Relaxed crystal structures

Th(SeO3)2 (P21/c), relaxed in r2SCAN:
{"group": "P2_1/c", "cell": {"a": 7.207, "b": 10.87, "c": 8.728, "beta": 125.09}, "sites": [["Th", "4e", 0.2449, 0.0984, 0.4842], ["Se", "4e", 0.1946, 0.7144, 0.9322], ["Se", "4e", 0.2885, 0.0671, 0.066], ["O", "4e", 0.0122, 0.6021, 0.916], ["O", "4e", 0.0603, 0.7424, 0.2081], ["O", "4e", 0.1671, 0.0906, 0.1841], ["O", "4e", 0.3825, 0.6055, 0.9544], ["O", "4e", 0.4083, 0.2083, 0.0976], ["O", "4e", 0.4766, 0.0196, 0.7865]]}

CeTh2O6 (Immm), relaxed in r2SCAN:
{"group": "Immm", "cell": {"a": 3.928, "b": 5.549, "c": 11.764}, "sites": [["Ce", "2a", 0, 0, 0], ["Th", "4i", 0, 0, 0.3344], ["O", "4h", 0, 0.2546, 0.5], ["O", "8l", 0, 0.2477, 0.1646]]}

Ce2ThO6 (Immm), relaxed in r2SCAN:
{"group": "Immm", "cell": {"a": 3.89, "b": 5.494, "c": 11.644}, "sites": [["Ce", "4i", 0, 0, 0.3322], ["Th", "2a", 0, 0, 0], ["O", "4h", 0, 0.2453, 0.5], ["O", "8l", 0, 0.2524, 0.169]]}

TlCuThSe3 (Cmcm), relaxed in r2SCAN:
{"group": "Cmcm", "cell": {"a": 4.195, "b": 14.542, "c": 10.939}, "sites": [["Tl", "4c", 0, 0.251, 0.25], ["Cu", "4c", 0, 0.5322, 0.25], ["Th", "4a", 0, 0, 0], ["Se", "4c", 0, 0.9332, 0.25], ["Se", "8f", 0, 0.3705, 0.5677]]}
